Relaxed structures from a DFT study of ZnEt2 adsorbed on bare hexagonal La2O3(0001)

They can include metastable forms and reference structures, such as a clean host or a free molecule. Learned potentials proposed many of the starting structures, and made any amorphous part.

A slab (C4H10La36O54Zn), relaxed in r2SCAN+rVV10 with the first 45 atoms held:
105
Lattice="11.7859 0 0 -5.893 10.2069 0 0 0 34" pbc="T T F"
O 1.963 1.134 5
O 5.891 1.134 5
O 9.82 1.134 5
O -0.001 4.536 5
O 3.927 4.536 5
O 7.856 4.536 5
O -1.966 7.938 5
O 1.963 7.938 5
O 5.891 7.938 5
La -0.001 2.267 5.603
La 3.928 2.267 5.603
La 7.856 2.267 5.603
La -1.965 5.67 5.603
La 1.963 5.67 5.603
La 5.892 5.67 5.603
La -3.93 9.072 5.603
La -0.001 9.072 5.603
La 3.928 9.072 5.603
O 3.926 0 7.106
O 7.855 0 7.106
O 11.784 0 7.106
O 1.962 3.402 7.106
O 5.891 3.402 7.106
O 9.819 3.402 7.106
O -0.002 6.805 7.106
O 3.926 6.805 7.106
O 7.855 6.805 7.106
La 1.96 1.131 8.585
La 5.888 1.131 8.585
La 9.817 1.131 8.585
La -0.005 4.533 8.585
La 3.924 4.533 8.585
La 7.853 4.533 8.585
La -1.969 7.936 8.585
La 1.96 7.936 8.585
La 5.888 7.936 8.585
O -0.004 2.265 9.241
O 3.924 2.265 9.241
O 7.853 2.265 9.241
O -1.968 5.668 9.241
O 1.96 5.668 9.241
O 5.889 5.668 9.241
O -3.933 9.07 9.241
O -0.004 9.07 9.241
O 3.924 9.07 9.241
O 1.96 1.144 11.037
O 5.886 1.127 11.027
O 9.82 1.127 11.027
O -0.015 4.531 11.026
O 3.935 4.531 11.026
O 7.853 4.537 11.044
O -1.955 7.929 11.022
O 1.96 7.942 11.016
O 5.875 7.93 11.022
La -0.008 2.269 11.685
La 3.928 2.269 11.685
La 7.853 2.259 11.677
La -1.967 5.674 11.688
La 1.96 5.666 11.684
La 5.888 5.674 11.688
La -3.933 9.062 11.682
La -0.001 9.066 11.679
La 3.921 9.066 11.679
O -3.933 6.87 13.121
O 5.892 3.372 13.157
O 9.815 3.371 13.157
O 1.96 3.451 13.183
O 0.055 6.793 13.174
O 3.865 6.793 13.174
O -1.981 10.178 13.165
O 1.96 10.195 13.163
O 5.902 10.179 13.165
La 7.853 4.505 14.62
La 1.96 7.953 14.649
La 1.96 1.125 14.659
La 5.892 1.127 14.661
La 9.814 1.127 14.661
La -0.033 4.524 14.684
La 3.954 4.524 14.684
La -1.98 7.954 14.668
La 5.9 7.954 14.667
O -0.004 2.253 15.237
O 3.925 2.253 15.236
O -2.002 5.669 15.162
O 5.922 5.669 15.163
O 7.853 2.256 15.269
O -3.933 9.077 15.299
O 0 9.075 15.254
O 3.921 9.075 15.254
O 1.96 5.671 15.395
H 4.2 6.946 17.123
H -0.27 6.953 17.115
H -0.663 4.349 17.274
H 4.58 4.339 17.272
Zn 1.96 4.924 17.33
C 0.059 4.917 17.879
C 3.861 4.908 17.88
C -0.422 6.367 18.03
C 4.349 6.355 18.036
H -1.486 6.439 18.282
H 5.413 6.421 18.288
H 3.909 4.401 18.849
H 0.133 6.887 18.815
H 3.797 6.876 18.823
H 0.009 4.413 18.85

A slab (C4H10La36O54Zn), relaxed in r2SCAN+rVV10 with the first 45 atoms held:
105
Lattice="11.7859 0 0 -5.893 10.2069 0 0 0 34" pbc="T T F"
O 1.963 1.134 5
O 5.891 1.134 5
O 9.82 1.134 5
O -0.001 4.536 5
O 3.927 4.536 5
O 7.856 4.536 5
O -1.966 7.938 5
O 1.963 7.938 5
O 5.891 7.938 5
La -0.001 2.267 5.603
La 3.928 2.267 5.603
La 7.856 2.267 5.603
La -1.965 5.67 5.603
La 1.963 5.67 5.603
La 5.892 5.67 5.603
La -3.93 9.072 5.603
La -0.001 9.072 5.603
La 3.928 9.072 5.603
O 3.926 0 7.106
O 7.855 0 7.106
O 11.784 0 7.106
O 1.962 3.402 7.106
O 5.891 3.402 7.106
O 9.819 3.402 7.106
O -0.002 6.805 7.106
O 3.926 6.805 7.106
O 7.855 6.805 7.106
La 1.96 1.131 8.585
La 5.888 1.131 8.585
La 9.817 1.131 8.585
La -0.005 4.533 8.585
La 3.924 4.533 8.585
La 7.853 4.533 8.585
La -1.969 7.936 8.585
La 1.96 7.936 8.585
La 5.888 7.936 8.585
O -0.004 2.265 9.241
O 3.924 2.265 9.241
O 7.853 2.265 9.241
O -1.968 5.668 9.241
O 1.96 5.668 9.241
O 5.889 5.668 9.241
O -3.933 9.07 9.241
O -0.004 9.07 9.241
O 3.924 9.07 9.241
O 1.964 1.142 11.027
O 5.876 1.123 11.021
O 9.828 1.125 11.036
O -0.009 4.533 11.027
O 3.928 4.532 11.045
O 7.854 4.548 11.021
O -1.963 7.933 11.016
O 1.958 7.94 11.027
O 5.881 7.928 11.026
La 0.001 2.266 11.685
La 3.93 2.26 11.688
La 7.846 2.269 11.682
La -1.97 5.672 11.678
La 1.954 5.671 11.676
La 5.896 5.665 11.688
La -3.934 9.071 11.685
La -0.009 9.069 11.678
La 3.926 9.065 11.685
O 5.95 3.365 13.12
O 7.838 0.022 13.166
O 1.936 3.416 13.157
O 9.788 3.4 13.165
O -0.012 6.807 13.162
O 3.898 6.814 13.158
O -3.911 6.857 13.172
O -5.854 10.178 13.181
O -2.004 10.157 13.172
La 3.899 4.549 14.617
La -1.952 7.927 14.647
La 5.911 1.132 14.668
La 9.812 1.134 14.659
La 1.966 1.162 14.683
La -0.006 4.538 14.66
La 7.863 4.514 14.668
La 1.955 7.935 14.66
La 5.866 7.915 14.684
O -0.015 2.271 15.236
O 3.943 2.294 15.158
O 5.873 5.638 15.16
O 3.915 9.076 15.238
O 7.859 2.262 15.3
O -1.962 5.669 15.25
O 1.952 5.673 15.268
O -0.002 9.064 15.253
O -3.929 9.069 15.391
H 4.198 0.155 17.111
H 7.873 6.497 17.094
H 2.136 1.792 17.268
H 5.418 7.448 17.274
Zn -4.564 9.437 17.329
C 2.269 0.885 17.876
C 6.272 7.788 17.877
C 3.767 0.581 18.025
C 7.293 6.649 18.013
H 4.36 1.469 18.273
H 6.829 5.687 18.259
H 1.86 1.182 18.847
H -3.761 6.865 18.797
H -1.95 10.05 18.812
H 5.817 7.986 18.852

A slab (C4H10La36O54Zn), relaxed in r2SCAN+rVV10 with the first 45 atoms held:
105
Lattice="11.7859 0 0 -5.893 10.2069 0 0 0 34" pbc="T T F"
O 1.963 1.134 5
O 5.891 1.134 5
O 9.82 1.134 5
O -0.001 4.536 5
O 3.927 4.536 5
O 7.856 4.536 5
O -1.966 7.938 5
O 1.963 7.938 5
O 5.891 7.938 5
La -0.001 2.267 5.603
La 3.928 2.267 5.603
La 7.856 2.267 5.603
La -1.965 5.67 5.603
La 1.963 5.67 5.603
La 5.892 5.67 5.603
La -3.93 9.072 5.603
La -0.001 9.072 5.603
La 3.928 9.072 5.603
O 3.926 0 7.106
O 7.855 0 7.106
O 11.784 0 7.106
O 1.962 3.402 7.106
O 5.891 3.402 7.106
O 9.819 3.402 7.106
O -0.002 6.805 7.106
O 3.926 6.805 7.106
O 7.855 6.805 7.106
La 1.96 1.131 8.585
La 5.888 1.131 8.585
La 9.817 1.131 8.585
La -0.005 4.533 8.585
La 3.924 4.533 8.585
La 7.853 4.533 8.585
La -1.969 7.936 8.585
La 1.96 7.936 8.585
La 5.888 7.936 8.585
O -0.004 2.265 9.241
O 3.924 2.265 9.241
O 7.853 2.265 9.241
O -1.968 5.668 9.241
O 1.96 5.668 9.241
O 5.889 5.668 9.241
O -3.933 9.07 9.241
O -0.004 9.07 9.241
O 3.924 9.07 9.241
O 1.953 1.123 11.026
O 5.894 1.128 11.016
O 9.815 1.136 11.026
O 0.006 4.527 11.036
O 3.928 4.544 11.026
O 7.841 4.525 11.021
O 1.955 7.935 11.027
O 5.892 7.934 11.045
O -1.967 7.951 11.021
La -0.002 2.261 11.685
La 3.923 2.266 11.685
La 7.848 2.265 11.678
La -1.975 5.671 11.681
La 1.965 5.668 11.684
La 5.894 5.663 11.688
La -3.926 9.068 11.688
La -0.006 9.074 11.678
La 3.918 9.074 11.677
O -3.873 6.766 13.12
O 7.845 0.002 13.162
O 11.755 0.01 13.157
O 3.948 0.052 13.173
O 2.004 3.374 13.181
O 5.853 3.353 13.172
O 9.803 3.424 13.165
O -0.033 6.802 13.165
O 3.901 6.818 13.157
La 5.905 1.122 14.647
La 5.863 7.95 14.617
La 1.937 1.11 14.684
La 9.813 1.131 14.66
La -0.009 4.536 14.659
La 7.875 4.534 14.668
La 3.931 4.564 14.684
La -1.958 7.916 14.668
La 1.958 7.94 14.66
O -0.013 2.271 15.238
O 1.95 5.673 15.237
O 5.907 5.696 15.16
O -3.949 9.039 15.158
O 7.855 2.259 15.251
O -1.963 5.664 15.299
O 0.003 9.071 15.252
O 3.916 9.075 15.268
O 3.928 2.263 15.391
H 6.164 3.546 17.103
H -1.954 9.893 17.096
H 1.486 0.644 17.272
Zn 3.295 2.629 17.331
H 4.108 5.189 17.273
C 2.341 0.982 17.877
C 4.241 4.281 17.879
C 5.738 3.972 18.021
C -2.535 10.046 18.014
H 6.335 4.858 18.266
H -3.002 9.086 18.259
H 4.089 0.054 18.799
H 5.917 3.232 18.806
H 1.884 1.182 18.852
H 3.836 4.577 18.852

A slab (C4H10La36O54Zn), relaxed in r2SCAN+rVV10 with the first 45 atoms held:
105
Lattice="11.7859 0 0 -5.893 10.2069 0 0 0 34" pbc="T T F"
O 1.963 1.134 5
O 5.891 1.134 5
O 9.82 1.134 5
O -0.001 4.536 5
O 3.927 4.536 5
O 7.856 4.536 5
O -1.966 7.938 5
O 1.963 7.938 5
O 5.891 7.938 5
La -0.001 2.267 5.603
La 3.928 2.267 5.603
La 7.856 2.267 5.603
La -1.965 5.67 5.603
La 1.963 5.67 5.603
La 5.892 5.67 5.603
La -3.93 9.072 5.603
La -0.001 9.072 5.603
La 3.928 9.072 5.603
O 3.926 0 7.106
O 7.855 0 7.106
O 11.784 0 7.106
O 1.962 3.402 7.106
O 5.891 3.402 7.106
O 9.819 3.402 7.106
O -0.002 6.805 7.106
O 3.926 6.805 7.106
O 7.855 6.805 7.106
La 1.96 1.131 8.585
La 5.888 1.131 8.585
La 9.817 1.131 8.585
La -0.005 4.533 8.585
La 3.924 4.533 8.585
La 7.853 4.533 8.585
La -1.969 7.936 8.585
La 1.96 7.936 8.585
La 5.888 7.936 8.585
O -0.004 2.265 9.241
O 3.924 2.265 9.241
O 7.853 2.265 9.241
O -1.968 5.668 9.241
O 1.96 5.668 9.241
O 5.889 5.668 9.241
O -3.933 9.07 9.241
O -0.004 9.07 9.241
O 3.924 9.07 9.241
O 1.966 1.129 11.018
O 5.887 1.134 11.024
O 9.812 1.121 11.021
O -0.005 4.544 11.028
O 3.916 4.524 11.021
O 7.864 4.529 11.039
O -1.97 7.934 11.036
O 1.965 7.936 11.037
O 5.885 7.952 11.021
La -0.008 2.266 11.685
La 3.922 2.263 11.676
La 7.858 2.258 11.684
La -1.965 5.667 11.688
La 1.966 5.665 11.684
La 5.883 5.675 11.68
La -3.937 9.073 11.679
La -0.003 9.075 11.678
La 3.927 9.069 11.689
O 3.966 6.761 13.124
O 3.922 0.009 13.167
O 7.831 0.013 13.155
O 0.017 0.058 13.176
O -1.932 3.354 13.174
O 1.933 3.361 13.175
O 5.879 3.413 13.169
O 0.006 6.818 13.16
O 7.806 6.815 13.15
La 1.979 1.128 14.648
La 7.841 4.528 14.648
La 1.938 7.937 14.631
La 5.885 1.132 14.666
La 9.796 1.107 14.684
La 3.944 4.532 14.661
La 0.005 4.57 14.688
La 5.904 7.917 14.669
La -1.967 7.952 14.651
O 7.846 2.268 15.245
O -1.988 5.681 15.185
O 1.986 5.683 15.21
O 3.91 9.037 15.153
O -3.921 9.073 15.244
O 3.924 2.263 15.267
O 5.896 5.664 15.29
O -0.008 9.075 15.267
O 0.009 2.28 15.394
H 5.938 9.935 17.018
H 0.408 5.16 17.237
H 9.371 0.63 17.285
Zn -0.69 2.682 17.292
H -2.034 5.574 17.82
C 10.237 0.985 17.863
C -0.149 4.487 17.906
C 5.39 10.074 17.958
H 4.954 9.103 18.217
C -1.294 5.267 18.563
H 0.254 0.095 18.714
H 0.604 4.245 18.671
H 9.806 1.165 18.853
H -0.946 6.173 19.071
H -1.814 4.66 19.309

The free adsorbate (C4H10Zn), relaxed in r2SCAN+rVV10:
15
C4H10Zn
Zn -0.66 0.38 -0.013
C 1.843 1.885 0.027
C 0.318 2.044 -0.025
H 2.355 2.851 0.016
H 2.166 1.363 0.931
H 2.221 1.313 -0.823
H 0.032 2.606 -0.921
H -0.024 2.65 0.821
C -0.705 -2.54 -0.005
C -1.608 -1.3 -0.001
H -0.049 -2.569 0.868
H -1.284 -3.468 -0.001
H -0.061 -2.57 -0.887
H -2.28 -1.325 -0.866
H -2.263 -1.319 0.878
